Relaxed structures from a DFT study of an adatom of Sn on free-standing monolayer 1T-SnS2

They can include metastable forms and reference structures, such as a clean host or a free molecule. Learned potentials proposed many of the starting structures, and made any amorphous part.

A slab (S72Sn37, charge +2), relaxed in HSE06:
109
Lattice="21.9573 0 0 -10.9787 19.0156 0 0 0 19" pbc="T T F"
S 3.726 4.266 7.116
S 14.574 4.265 7.107
S 9.15 13.659 7.107
S 1.794 1.082 7.24
S 5.479 1.058 7.192
S 9.149 1.056 7.184
S 12.819 1.057 7.186
S 16.507 1.081 7.233
S 0.003 4.184 7.241
S 7.333 4.229 7.163
S 10.965 4.229 7.159
S 18.3 4.184 7.237
S -1.827 7.368 7.216
S 1.825 7.387 7.195
S 5.497 7.407 7.165
S 9.149 7.396 7.157
S 12.802 7.408 7.159
S 16.476 7.388 7.189
S -3.654 10.558 7.199
S -0.002 10.558 7.2
S 3.659 10.565 7.187
S 7.314 10.552 7.161
S 10.985 10.553 7.159
S 14.642 10.567 7.183
S -5.492 13.742 7.197
S -1.829 13.734 7.198
S 1.835 13.74 7.197
S 5.495 13.743 7.187
S 12.806 13.745 7.188
S -7.343 16.919 7.213
S -3.667 16.905 7.197
S 0.008 16.904 7.195
S 3.685 16.918 7.208
S 7.359 16.926 7.233
S 10.942 16.927 7.235
S 20.13 1.059 7.284
Sn 1.974 3.253 8.533
Sn 16.326 3.253 8.525
Sn 9.15 15.683 8.524
Sn 5.536 3.178 8.62
Sn 9.15 3.173 8.626
Sn 12.764 3.178 8.613
Sn 7.331 6.346 8.617
Sn 10.97 6.346 8.613
Sn 3.69 6.376 8.623
Sn 14.61 6.376 8.614
Sn -5.489 9.52 8.64
Sn 1.832 9.52 8.645
Sn 5.492 9.508 8.629
Sn 9.15 9.498 8.614
Sn 12.808 9.509 8.625
Sn 7.304 12.635 8.614
Sn 10.997 12.635 8.614
Sn -7.309 12.673 8.639
Sn -3.655 12.68 8.65
Sn 3.652 12.673 8.64
Sn -1.829 15.844 8.648
Sn -3.649 19.013 8.641
Sn -0.008 19.013 8.637
Sn 3.687 -0.001 8.665
Sn 14.614 0 8.658
Sn -1.829 3.195 8.682
Sn -3.67 6.364 8.664
Sn 0.012 6.363 8.668
Sn -1.829 9.518 8.657
Sn -0.002 12.68 8.65
Sn -9.133 15.826 8.662
Sn -5.48 15.843 8.654
Sn 1.823 15.843 8.651
Sn 5.476 15.826 8.659
Sn -10.956 19.005 8.68
Sn 7.299 19.005 8.676
S 3.645 2.145 10.07
S 7.322 2.115 10.088
S 10.981 2.116 10.084
S 14.655 2.146 10.062
S -1.83 5.272 10.121
S 1.85 5.254 10.072
S 5.492 5.284 10.067
S 9.152 5.286 10.072
S 12.809 5.284 10.06
S 16.448 5.253 10.065
S -3.664 8.451 10.109
S 0.005 8.452 10.112
S 3.663 8.453 10.091
S 7.324 8.453 10.073
S 10.979 8.452 10.07
S 14.637 8.452 10.085
S -5.49 11.622 10.097
S -1.829 11.622 10.106
S 1.832 11.623 10.099
S 5.493 11.623 10.087
S 9.15 11.622 10.06
S 12.808 11.621 10.085
S -7.322 14.789 10.106
S -3.659 14.792 10.104
S 0.003 14.793 10.103
S 3.665 14.79 10.105
S 7.356 14.79 10.063
S 10.944 14.789 10.064
S -9.158 17.965 10.119
S -5.487 17.964 10.108
S -1.828 17.962 10.096
S 1.832 17.966 10.103
S 5.5 17.966 10.114
S -0.057 2.08 10.225
S 18.354 2.081 10.221
S 9.149 18.026 10.221
Sn 20.126 1.056 11.893

A slab (S72Sn37, charge +2), relaxed in HSE06:
109
Lattice="21.9573 0 0 -10.9787 19.0156 0 0 0 19" pbc="T T F"
S 1.889 1.09 7.166
S 5.53 1.079 7.208
S 16.428 1.079 7.208
S 20.068 1.091 7.167
S 3.699 4.25 7.207
S 7.346 4.241 7.231
S 10.979 4.23 7.248
S 14.612 4.241 7.232
S 18.258 4.25 7.21
S 9.153 7.393 7.248
S 12.806 7.393 7.249
S 10.979 10.533 7.233
S 9.148 13.687 7.209
S 12.809 13.687 7.209
S 10.978 16.835 7.167
S 9.158 1.058 7.252
S 12.8 1.058 7.252
S -0.001 4.17 7.288
S -1.824 7.382 7.27
S 1.823 7.382 7.268
S 5.496 7.402 7.251
S 16.462 7.402 7.254
S -3.659 10.564 7.271
S 0 10.561 7.275
S 3.659 10.565 7.269
S 7.316 10.556 7.252
S 14.642 10.556 7.254
S -5.497 13.745 7.271
S -1.832 13.735 7.276
S 1.833 13.735 7.275
S 5.498 13.746 7.269
S -7.368 16.93 7.289
S -3.674 16.903 7.27
S 0 16.902 7.27
S 3.675 16.904 7.269
S 7.368 16.931 7.289
Sn 0 0 8.387
Sn 3.747 0.054 8.638
Sn 18.211 0.054 8.638
Sn 1.92 3.218 8.637
Sn 20.038 3.218 8.64
Sn 9.152 15.745 8.638
Sn 12.806 15.744 8.638
Sn 7.351 0.003 8.702
Sn 10.979 0 8.713
Sn 14.606 0.003 8.702
Sn 5.544 3.201 8.666
Sn 9.165 3.176 8.702
Sn 12.793 3.176 8.702
Sn 16.413 3.201 8.668
Sn 7.332 6.349 8.701
Sn 10.979 6.339 8.708
Sn 14.625 6.349 8.703
Sn 0 6.357 8.73
Sn 3.678 6.365 8.701
Sn 18.28 6.365 8.704
Sn -5.489 9.508 8.715
Sn -1.829 9.515 8.724
Sn 1.829 9.515 8.723
Sn 5.489 9.508 8.712
Sn 9.146 9.491 8.703
Sn 12.811 9.491 8.704
Sn 7.306 12.648 8.702
Sn 10.979 12.614 8.668
Sn 14.652 12.648 8.704
Sn -3.653 12.674 8.724
Sn 0 12.677 8.729
Sn 3.653 12.674 8.723
Sn -5.473 15.837 8.731
Sn -1.824 15.842 8.723
Sn 1.824 15.842 8.723
Sn 5.474 15.838 8.73
S 0.001 2.007 10.091
S 3.657 2.112 10.109
S 7.312 2.116 10.144
S 14.646 2.116 10.144
S 18.3 2.111 10.111
S -1.836 5.248 10.147
S 1.837 5.248 10.145
S 5.488 5.275 10.143
S 16.469 5.274 10.145
S 9.155 11.625 10.145
S 12.802 11.625 10.146
S -7.352 14.801 10.147
S 7.352 14.802 10.146
S 10.979 14.793 10.111
S -9.241 18.013 10.09
S -5.515 17.982 10.146
S 5.516 17.982 10.146
S 9.242 18.013 10.091
S 10.979 2.113 10.162
S 9.147 5.281 10.157
S 12.81 5.281 10.158
S -3.658 8.447 10.171
S 0.001 8.444 10.181
S 3.659 8.447 10.169
S 7.319 8.451 10.162
S 10.978 8.454 10.158
S 14.638 8.451 10.164
S -5.492 11.624 10.171
S -1.831 11.62 10.18
S 1.831 11.62 10.179
S 5.493 11.624 10.169
S -3.665 14.794 10.181
S 0 14.792 10.179
S 3.666 14.794 10.181
S -1.834 17.961 10.169
S 1.835 17.961 10.169
Sn 0.002 0 11.834

A slab (S72Sn37, charge +1, net moment 1 μB), relaxed in HSE06:
109
Lattice="21.9573 0 0 -10.9787 19.0156 0 0 0 19" pbc="T T F"
S 1.824 1.057 7.22
S 5.492 1.059 7.226
S 9.148 1.054 7.231
S 12.803 1.059 7.224
S 16.473 1.057 7.218
S 20.127 1.057 7.242
S -0.003 4.221 7.221
S 7.328 4.23 7.223
S 10.966 4.23 7.222
S 18.299 4.22 7.219
S 3.717 4.259 7.175
S 14.578 4.26 7.172
S -1.83 7.38 7.234
S 1.833 7.396 7.226
S 5.497 7.401 7.223
S 9.148 7.394 7.226
S 12.798 7.402 7.222
S 16.463 7.397 7.225
S -3.662 10.565 7.235
S 0.001 10.564 7.235
S 3.657 10.565 7.232
S 7.316 10.551 7.222
S 10.979 10.551 7.222
S 14.64 10.565 7.231
S -5.49 13.731 7.235
S -1.831 13.733 7.237
S 1.829 13.731 7.235
S 5.489 13.728 7.225
S 9.148 13.663 7.171
S 12.807 13.728 7.225
S -7.333 16.91 7.234
S -3.659 16.903 7.235
S -0.002 16.903 7.235
S 3.672 16.909 7.233
S 7.323 16.906 7.219
S 10.973 16.906 7.219
Sn -1.83 3.209 8.622
Sn 1.938 3.232 8.589
Sn 16.357 3.233 8.585
Sn 9.148 15.717 8.584
Sn -10.945 18.995 8.62
Sn 7.284 18.995 8.621
Sn 14.613 -0.002 8.679
Sn 5.522 3.172 8.671
Sn 9.148 3.169 8.684
Sn 12.773 3.172 8.669
Sn 7.325 6.342 8.682
Sn 10.971 6.342 8.681
Sn -3.671 6.36 8.68
Sn 0.01 6.36 8.682
Sn 3.678 6.366 8.672
Sn 14.617 6.366 8.67
Sn -5.491 9.516 8.682
Sn -1.831 9.514 8.686
Sn 1.829 9.516 8.683
Sn 5.488 9.507 8.685
Sn 9.148 9.499 8.681
Sn 12.807 9.507 8.684
Sn 7.304 12.644 8.67
Sn 10.992 12.644 8.669
Sn -7.312 12.672 8.682
Sn -3.658 12.678 8.688
Sn -0.003 12.678 8.688
Sn 3.651 12.672 8.683
Sn -9.136 15.825 8.681
Sn -5.485 15.843 8.686
Sn -1.831 15.843 8.688
Sn 1.824 15.843 8.686
Sn 5.475 15.826 8.681
Sn -7.296 19.014 8.682
Sn -3.653 19.011 8.683
Sn -0.009 19.011 8.682
S 3.665 2.123 10.112
S 7.316 2.111 10.136
S 10.981 2.111 10.135
S 14.633 2.124 10.108
S -1.832 5.264 10.117
S 1.842 5.282 10.112
S 5.486 5.28 10.122
S 9.148 5.284 10.135
S 12.81 5.28 10.12
S 16.454 5.28 10.109
S -3.666 8.445 10.139
S 0.004 8.445 10.14
S 3.656 8.45 10.137
S 7.321 8.449 10.135
S 10.975 8.449 10.134
S 14.64 8.449 10.135
S -5.49 11.62 10.139
S -1.831 11.62 10.141
S 1.828 11.621 10.14
S 5.489 11.623 10.136
S 9.148 11.623 10.12
S 12.807 11.623 10.135
S -7.328 14.787 10.139
S -3.66 14.789 10.141
S -0.001 14.79 10.14
S 3.667 14.789 10.139
S 7.327 14.78 10.108
S 10.969 14.779 10.109
S -9.167 17.968 10.117
S -5.493 17.966 10.139
S -1.83 17.958 10.139
S 1.833 17.967 10.138
S 5.505 17.969 10.115
S -0.064 2.076 10.173
S 18.359 2.077 10.172
S 9.149 18.031 10.172
Sn 20.125 1.056 11.829

A slab (S72Sn37), relaxed in HSE06:
109
Lattice="21.9573 0 0 -10.9787 19.0156 0 0 0 19" pbc="T T F"
S 1.843 1.034 7.22
S 16.458 1.034 7.207
S 5.498 1.061 7.238
S 9.147 1.051 7.236
S 12.798 1.062 7.226
S 20.13 1.06 7.235
S 7.324 4.232 7.241
S 10.972 4.233 7.236
S -0.014 4.25 7.223
S 3.716 4.26 7.208
S 14.582 4.262 7.199
S 18.316 4.251 7.218
S -1.829 7.387 7.249
S 1.836 7.401 7.241
S 5.495 7.397 7.24
S 9.149 7.395 7.241
S 12.802 7.399 7.239
S 16.462 7.404 7.239
S -3.664 10.57 7.243
S 0.004 10.569 7.24
S 3.652 10.566 7.235
S 7.32 10.555 7.232
S 10.979 10.556 7.235
S 14.646 10.569 7.241
S -5.486 13.727 7.24
S -1.831 13.733 7.237
S 1.825 13.725 7.23
S 5.487 13.723 7.223
S 9.151 13.668 7.192
S 12.813 13.725 7.233
S -7.326 16.909 7.243
S -3.653 16.905 7.238
S -0.01 16.905 7.231
S 3.667 16.909 7.229
S 7.293 16.908 7.204
S 11.009 16.908 7.211
Sn -1.829 3.219 8.61
Sn 1.921 3.223 8.633
Sn 16.377 3.223 8.622
Sn 9.149 15.742 8.615
Sn -10.936 18.992 8.606
Sn 7.277 18.992 8.599
Sn 3.682 0 8.695
Sn 14.616 0 8.679
Sn 5.517 3.171 8.694
Sn 9.149 3.169 8.695
Sn 12.782 3.171 8.684
Sn 7.324 6.343 8.698
Sn 10.974 6.343 8.696
Sn -3.67 6.36 8.697
Sn 0.01 6.36 8.699
Sn 3.673 6.363 8.695
Sn 14.625 6.363 8.69
Sn -5.489 9.516 8.695
Sn -1.83 9.513 8.696
Sn 1.83 9.516 8.692
Sn 5.488 9.51 8.693
Sn 9.149 9.503 8.693
Sn 12.81 9.51 8.696
Sn -7.312 12.675 8.691
Sn -3.658 12.679 8.692
Sn -0.002 12.679 8.686
Sn 3.653 12.675 8.68
Sn 7.306 12.655 8.678
Sn 10.992 12.655 8.683
Sn -9.136 15.828 8.689
Sn -5.485 15.845 8.692
Sn -1.83 15.845 8.686
Sn 1.826 15.845 8.679
Sn 5.477 15.828 8.676
Sn -3.653 19.013 8.69
Sn -0.006 19.013 8.683
S 3.697 2.11 10.142
S 7.321 2.111 10.148
S 10.981 2.11 10.142
S 14.601 2.108 10.129
S -1.83 5.271 10.131
S 1.846 5.317 10.144
S 5.492 5.284 10.143
S 9.15 5.29 10.148
S 12.807 5.282 10.137
S 16.451 5.315 10.137
S 10.972 8.45 10.147
S 3.659 8.456 10.148
S 7.326 8.451 10.146
S 14.64 8.453 10.149
S -5.487 11.624 10.148
S -1.828 11.63 10.145
S 1.83 11.626 10.141
S 5.488 11.626 10.139
S 9.148 11.622 10.131
S 12.809 11.624 10.145
S -7.327 14.784 10.147
S -3.653 14.789 10.143
S -0.002 14.79 10.136
S 3.668 14.785 10.135
S 7.297 14.761 10.123
S 10.997 14.761 10.13
S -9.16 17.965 10.125
S -5.486 17.969 10.149
S -1.827 17.957 10.141
S 1.829 17.969 10.136
S 5.498 17.964 10.113
S -0.072 2.071 10.167
S 18.365 2.071 10.16
S -3.67 8.45 10.153
S 0.011 8.451 10.153
S 9.147 18.038 10.156
Sn 20.12 1.051 11.808

A slab (S72Sn37), relaxed in HSE06:
109
Lattice="21.9573 0 0 -10.9787 19.0156 0 0 0 19" pbc="T T F"
S -3.662 10.564 7.425
S 0 10.562 7.422
S 3.661 10.564 7.424
S -1.832 13.736 7.422
S 1.832 13.736 7.421
S 0 16.906 7.424
S 5.466 1.055 7.541
S 9.143 1.062 7.452
S 12.814 1.062 7.452
S 16.491 1.055 7.541
S 3.645 4.208 7.541
S 7.309 4.221 7.473
S 10.979 4.225 7.451
S 14.648 4.221 7.473
S 18.312 4.208 7.541
S -1.822 7.39 7.462
S 1.821 7.389 7.461
S 5.49 7.389 7.452
S 9.148 7.396 7.451
S 12.81 7.396 7.451
S 16.466 7.389 7.453
S 7.326 10.567 7.452
S 10.979 10.577 7.472
S 14.631 10.567 7.452
S -5.491 13.745 7.461
S 5.49 13.745 7.46
S 9.158 13.756 7.54
S 12.799 13.756 7.54
S -3.67 16.9 7.461
S 3.669 16.9 7.46
S 1.92 1.11 7.583
S 20.036 1.11 7.583
S 0 4.209 7.584
S 10.978 16.799 7.583
S -7.335 16.913 7.583
S 7.334 16.913 7.583
Sn 0 0.001 8.708
Sn 9.153 3.174 8.911
Sn 12.804 3.174 8.911
Sn 7.325 6.341 8.911
Sn 10.978 6.339 8.9
Sn 14.632 6.341 8.912
Sn -3.67 6.366 8.926
Sn 3.67 6.366 8.925
Sn -5.487 9.51 8.889
Sn -1.831 9.516 8.879
Sn 1.831 9.516 8.878
Sn 5.486 9.51 8.888
Sn 9.15 9.503 8.91
Sn 12.807 9.503 8.911
Sn -7.302 12.656 8.925
Sn -3.654 12.673 8.878
Sn 0 12.678 8.865
Sn 3.654 12.674 8.878
Sn 7.301 12.655 8.924
Sn -1.823 15.845 8.878
Sn 1.823 15.845 8.878
Sn -3.631 19.012 8.925
Sn 0 19.013 8.888
Sn 3.631 19.012 8.925
Sn 5.505 3.18 8.97
Sn 16.452 3.179 8.97
Sn 0 6.367 8.953
Sn 10.978 12.659 8.969
Sn -5.466 15.834 8.952
Sn 5.465 15.834 8.951
Sn -1.846 3.226 9.075
Sn 1.846 3.226 9.075
Sn -9.109 15.805 9.074
Sn 9.108 15.805 9.074
Sn -7.262 19.003 9.074
Sn 7.262 19.003 9.074
S -3.667 8.486 10.349
S 3.667 8.486 10.348
S -5.464 11.599 10.348
S -1.824 11.625 10.325
S 1.824 11.625 10.324
S 5.464 11.598 10.347
S 0 14.784 10.324
S -1.797 17.95 10.348
S 1.797 17.95 10.348
S 7.349 2.121 10.385
S 10.978 2.11 10.35
S 14.608 2.121 10.386
S 5.511 5.305 10.385
S 9.157 5.288 10.356
S 12.799 5.288 10.357
S 16.446 5.305 10.386
S -1.875 5.388 10.426
S 1.875 5.388 10.425
S 10.978 8.442 10.356
S 0 8.493 10.356
S 7.316 8.454 10.35
S 14.641 8.454 10.351
S 9.14 11.592 10.385
S 12.817 11.592 10.385
S -7.251 14.699 10.425
S 7.251 14.699 10.424
S -3.625 14.771 10.355
S 3.624 14.771 10.354
S -5.376 17.947 10.425
S 5.375 17.947 10.425
S 3.688 2.13 10.481
S 18.269 2.13 10.481
S 10.978 14.758 10.48
S 0 2.606 10.707
S -8.723 17.714 10.707
S 8.722 17.714 10.706
Sn 0 0.001 11.579

A slab (S72Sn37, net moment 2 μB), relaxed in HSE06:
109
Lattice="21.9573 0 0 -10.9787 19.0156 0 0 0 19" pbc="T T F"
S 1.833 1.072 7.227
S 5.495 1.065 7.241
S 9.147 1.059 7.247
S 12.805 1.066 7.24
S 16.459 1.074 7.223
S 20.135 1.088 7.236
S 0.002 4.225 7.236
S 7.329 4.225 7.24
S 10.968 4.226 7.239
S 18.297 4.227 7.234
S 3.716 4.256 7.193
S 14.581 4.255 7.191
S -1.831 7.4 7.249
S 1.835 7.41 7.245
S 5.495 7.409 7.242
S 9.15 7.401 7.243
S 12.799 7.409 7.24
S 16.466 7.411 7.243
S 7.317 10.548 7.243
S 10.981 10.547 7.242
S 5.49 13.736 7.245
S 9.148 13.672 7.191
S 12.812 13.736 7.243
S -7.328 16.898 7.248
S 3.67 16.9 7.248
S 7.322 16.884 7.228
S 10.979 16.889 7.23
S -3.661 10.563 7.254
S 0.002 10.564 7.255
S 3.657 10.561 7.253
S 14.641 10.562 7.251
S -5.488 13.738 7.252
S -1.828 13.74 7.254
S 1.827 13.738 7.253
S -3.657 16.898 7.251
S -0.002 16.896 7.251
Sn -1.831 3.213 8.631
Sn 1.934 3.229 8.606
Sn 16.362 3.229 8.604
Sn 9.149 15.725 8.602
Sn -10.946 18.999 8.624
Sn 7.286 18.999 8.621
Sn 5.52 3.17 8.689
Sn 9.149 3.168 8.701
Sn 12.777 3.171 8.688
Sn 7.324 6.341 8.699
Sn 10.973 6.342 8.698
Sn -3.669 6.364 8.7
Sn 0.008 6.363 8.702
Sn 3.675 6.364 8.693
Sn 14.622 6.364 8.691
Sn -5.49 9.517 8.703
Sn -1.83 9.516 8.706
Sn 1.83 9.518 8.706
Sn 5.489 9.508 8.706
Sn 9.149 9.5 8.7
Sn 12.809 9.507 8.704
Sn 7.306 12.649 8.692
Sn 10.992 12.648 8.692
Sn -7.313 12.674 8.703
Sn -3.658 12.679 8.706
Sn -0.001 12.68 8.708
Sn 3.654 12.675 8.705
Sn -9.136 15.828 8.7
Sn -5.485 15.843 8.703
Sn -1.83 15.844 8.705
Sn 1.826 15.844 8.704
Sn 5.477 15.83 8.701
Sn -7.3 19.011 8.697
Sn -3.654 19.01 8.7
Sn -0.005 19.011 8.699
Sn 3.64 19.013 8.696
S 3.664 2.13 10.128
S 14.633 2.13 10.126
S -1.834 5.259 10.135
S 1.842 5.273 10.133
S 5.486 5.273 10.141
S 12.807 5.273 10.14
S 16.457 5.273 10.131
S 9.147 11.613 10.144
S 7.329 14.786 10.13
S 10.969 14.788 10.129
S -9.162 17.956 10.135
S 5.495 17.956 10.135
S -0.062 2.099 10.183
S 7.317 2.115 10.154
S 10.979 2.117 10.154
S 18.36 2.106 10.184
S 9.149 5.278 10.153
S -3.666 8.454 10.161
S 0.004 8.456 10.162
S 3.657 8.453 10.159
S 7.321 8.453 10.154
S 10.975 8.452 10.153
S 14.639 8.455 10.156
S -5.491 11.615 10.161
S -1.829 11.617 10.162
S 1.828 11.616 10.163
S 5.493 11.615 10.16
S 12.808 11.614 10.158
S -7.327 14.792 10.159
S -3.66 14.795 10.159
S 0 14.794 10.16
S 3.668 14.795 10.16
S -5.491 17.959 10.157
S -1.832 17.953 10.157
S 1.834 17.96 10.157
S 9.154 18.021 10.192
Sn 20.123 1.048 11.809

A slab (S72Sn37, charge -1, net moment 1 μB), relaxed in r2SCAN+rVV10:
109
Lattice="21.931 0 0 -10.9655 18.9928 0 0 0 19" pbc="T T F"
S 16.445 7.373 7.447
S -3.651 10.554 7.417
S -0.006 10.556 7.418
S 3.667 10.554 7.425
S 14.605 10.557 7.448
S -1.826 13.712 7.417
S 1.83 13.72 7.421
S 0.008 16.891 7.424
S 5.466 1.047 7.532
S 9.133 1.063 7.456
S 12.798 1.055 7.453
S 16.464 1.057 7.528
S 3.637 4.212 7.534
S 7.309 4.22 7.479
S 10.957 4.227 7.46
S 14.634 4.22 7.472
S 18.276 4.213 7.523
S -1.821 7.382 7.453
S 1.823 7.375 7.457
S 5.485 7.381 7.457
S 9.139 7.378 7.46
S 12.789 7.387 7.457
S 7.31 10.557 7.454
S 10.972 10.564 7.473
S -5.485 13.728 7.452
S 5.486 13.719 7.457
S 9.144 13.734 7.529
S 12.787 13.724 7.524
S -3.669 16.886 7.456
S 3.657 16.886 7.457
S 1.921 1.112 7.565
S 20.013 1.102 7.553
S 0.012 4.208 7.566
S 10.958 16.781 7.555
S -7.316 16.899 7.566
S 7.334 16.895 7.564
Sn 21.926 0 8.7
Sn 10.965 -0.002 8.908
Sn 9.14 3.17 8.936
Sn 12.788 3.171 8.933
Sn 7.314 6.333 8.937
Sn 10.964 6.332 8.927
Sn 14.614 6.334 8.929
Sn -3.667 6.359 8.933
Sn 3.664 6.358 8.941
Sn -5.481 9.499 8.9
Sn -1.83 9.504 8.889
Sn 1.828 9.505 8.894
Sn 5.48 9.499 8.909
Sn 9.139 9.492 8.934
Sn 12.791 9.492 8.929
Sn -7.294 12.64 8.932
Sn 7.293 12.641 8.94
Sn -3.65 12.658 8.889
Sn 0 12.663 8.879
Sn 3.65 12.66 8.896
Sn -1.822 15.826 8.893
Sn 1.822 15.827 8.895
Sn -3.629 18.99 8.94
Sn 3.627 18.991 8.938
Sn 5.496 3.175 8.987
Sn 16.432 3.176 8.979
Sn -0.001 6.358 8.959
Sn 10.965 12.645 8.98
Sn -5.461 15.815 8.958
Sn 5.462 15.817 8.962
Sn -1.849 3.222 9.064
Sn 1.845 3.221 9.075
Sn -9.101 15.783 9.066
Sn 9.1 15.786 9.068
Sn -7.255 18.983 9.074
Sn 7.254 18.984 9.067
S 7.343 2.109 10.423
S 10.957 2.103 10.391
S 14.6 2.113 10.418
S 5.496 5.307 10.424
S 9.145 5.281 10.399
S 12.783 5.29 10.397
S 16.43 5.298 10.414
S -1.875 5.382 10.445
S 7.297 8.443 10.392
S 10.972 8.429 10.397
S 14.617 8.442 10.385
S -3.657 8.471 10.375
S -0.011 8.478 10.383
S 3.665 8.471 10.383
S -5.461 11.593 10.375
S -1.822 11.611 10.352
S 1.818 11.619 10.357
S 5.459 11.586 10.382
S 9.127 11.59 10.42
S 12.804 11.581 10.414
S -7.241 14.682 10.445
S -3.631 14.749 10.383
S 0.005 14.761 10.356
S 3.614 14.752 10.387
S -5.377 17.925 10.449
S -1.8 17.934 10.382
S 1.797 17.929 10.381
S 5.376 17.939 10.45
S 3.668 2.121 10.51
S 18.242 2.123 10.498
S 1.869 5.374 10.451
S 7.257 14.683 10.45
S 10.956 14.741 10.5
S 0 2.583 10.721
S -8.727 17.702 10.724
S 8.737 17.708 10.707
Sn 0.025 0.01 11.583

A slab (S72Sn37, charge -1, net moment 1 μB), relaxed in r2SCAN+rVV10:
109
Lattice="21.931 0 0 -10.9655 18.9928 0 0 0 19" pbc="T T F"
S 1.825 1.074 7.218
S 5.545 1.091 7.206
S 9.15 1.055 7.245
S 12.791 1.062 7.245
S 16.397 1.085 7.203
S 20.116 1.082 7.221
S 3.673 4.237 7.246
S 7.316 4.231 7.245
S 10.976 4.226 7.246
S 14.613 4.231 7.244
S 18.282 4.236 7.245
S 9.143 7.38 7.245
S 12.799 7.373 7.243
S 7.319 10.55 7.244
S 10.965 10.491 7.201
S 14.638 10.548 7.243
S 9.123 13.703 7.211
S 12.823 13.715 7.218
S -7.295 16.871 7.217
S -3.632 16.89 7.244
S 3.658 16.89 7.245
S 7.291 16.877 7.212
S 10.99 16.897 7.226
S -0.003 4.223 7.252
S -1.825 7.389 7.256
S 1.837 7.396 7.258
S 5.481 7.387 7.253
S 16.461 7.393 7.252
S -3.65 10.551 7.255
S 0.012 10.558 7.259
S 3.65 10.552 7.257
S -5.482 13.713 7.25
S -1.813 13.72 7.257
S 1.826 13.712 7.256
S 5.494 13.723 7.252
S 0.001 16.88 7.252
Sn 0.006 0.052 8.622
Sn 3.751 0.055 8.64
Sn 18.189 0.054 8.637
Sn 10.969 12.559 8.635
Sn -9.089 15.806 8.62
Sn 9.102 15.807 8.613
Sn 7.341 0.002 8.712
Sn 10.97 0.001 8.722
Sn 14.599 0.003 8.711
Sn -1.833 3.189 8.719
Sn 1.842 3.189 8.717
Sn 5.5 3.19 8.713
Sn 9.147 3.17 8.719
Sn 12.793 3.171 8.718
Sn 16.44 3.19 8.712
Sn -3.65 6.34 8.722
Sn 0.005 6.338 8.726
Sn 3.66 6.341 8.723
Sn 7.314 6.334 8.722
Sn 10.97 6.328 8.718
Sn 14.626 6.334 8.721
Sn -5.472 9.495 8.721
Sn -1.821 9.5 8.726
Sn 1.831 9.5 8.727
Sn 5.482 9.497 8.723
Sn 9.13 9.475 8.71
Sn 12.81 9.476 8.71
Sn -7.293 12.645 8.716
Sn 7.304 12.648 8.716
Sn -3.646 12.662 8.724
Sn 0.006 12.662 8.727
Sn 3.658 12.663 8.726
Sn -5.455 15.827 8.715
Sn -1.816 15.826 8.722
Sn 1.828 15.826 8.723
Sn 5.469 15.828 8.716
S -0.002 2.092 10.166
S 3.679 2.132 10.175
S 7.309 2.109 10.178
S 10.975 2.116 10.189
S 14.618 2.109 10.178
S 18.273 2.13 10.174
S -1.833 5.273 10.196
S 1.841 5.28 10.197
S 5.486 5.275 10.191
S 9.148 5.281 10.189
S 12.791 5.275 10.187
S 16.453 5.281 10.191
S -3.657 8.44 10.196
S 0.009 8.445 10.197
S 3.653 8.441 10.197
S 7.324 8.442 10.192
S 10.964 8.439 10.177
S 14.628 8.443 10.19
S -5.488 11.603 10.194
S -1.82 11.613 10.197
S 1.828 11.607 10.197
S 5.499 11.612 10.196
S 9.132 11.586 10.17
S 12.809 11.594 10.172
S -7.327 14.778 10.163
S -3.645 14.781 10.195
S -0.002 14.77 10.197
S 3.668 14.783 10.196
S 7.32 14.777 10.165
S 10.987 14.836 10.193
S -9.186 17.909 10.19
S -5.452 17.946 10.174
S -1.826 17.94 10.191
S 1.835 17.948 10.192
S 5.462 17.942 10.171
S 9.205 17.923 10.195
Sn 10.963 16.879 11.799
